Relaxed crystal structures

ZnSc6S4 (C2/m), relaxed in r2SCAN:
{"group": "C2/m", "cell": {"a": 6.307, "b": 11.22, "c": 6.323, "beta": 109.44}, "sites": [["Sc", "4i", 0.2583, 0, 0.2431], ["Sc", "8j", 0.2531, 0.3268, 0.251], ["S", "4g", 0, 0.1654, 0], ["S", "4h", 0, 0.6651, 0.5], ["Zn", "2c", 0, 0, 0.5]]}

Sc8As4Se3 (C2/m), relaxed in r2SCAN:
{"group": "C2/m", "cell": {"a": 10.84, "b": 10.855, "c": 7.668, "beta": 134.85}, "sites": [["Sc", "4g", 0, 0.2464, 0], ["Sc", "4h", 0, 0.2551, 0.5], ["Sc", "4i", 0.2474, 0, 0.4881], ["Sc", "4i", 0.2515, 0, 0.0056], ["As", "2a", 0, 0, 0], ["As", "2d", 0, 0.5, 0.5], ["As", "4e", 0.25, 0.25, 0], ["Se", "2c", 0, 0, 0.5], ["Se", "4f", 0.25, 0.25, 0.5]]}

Sc8As4Se3 (C2/m), relaxed in PBEsol:
{"group": "C2/m", "cell": {"a": 10.718, "b": 10.731, "c": 7.582, "beta": 134.88}, "sites": [["Sc", "4g", 0, 0.2469, 0], ["Sc", "4h", 0, 0.2542, 0.5], ["Sc", "4i", 0.2479, 0, 0.4901], ["Sc", "4i", 0.2513, 0, 0.0045], ["As", "2a", 0, 0, 0], ["As", "2d", 0, 0.5, 0.5], ["As", "4e", 0.25, 0.25, 0], ["Se", "2c", 0, 0, 0.5], ["Se", "4f", 0.25, 0.25, 0.5]]}

Sc3Se (P-6m2), relaxed in r2SCAN:
{"group": "P-6m2", "cell": {"a": 3.505, "c": 8.82}, "sites": [["Se", "1a", 0, 0, 0], ["Sc", "2h", "1/3", "2/3", 0.2078], ["Sc", "1f", "2/3", "1/3", 0.5]]}
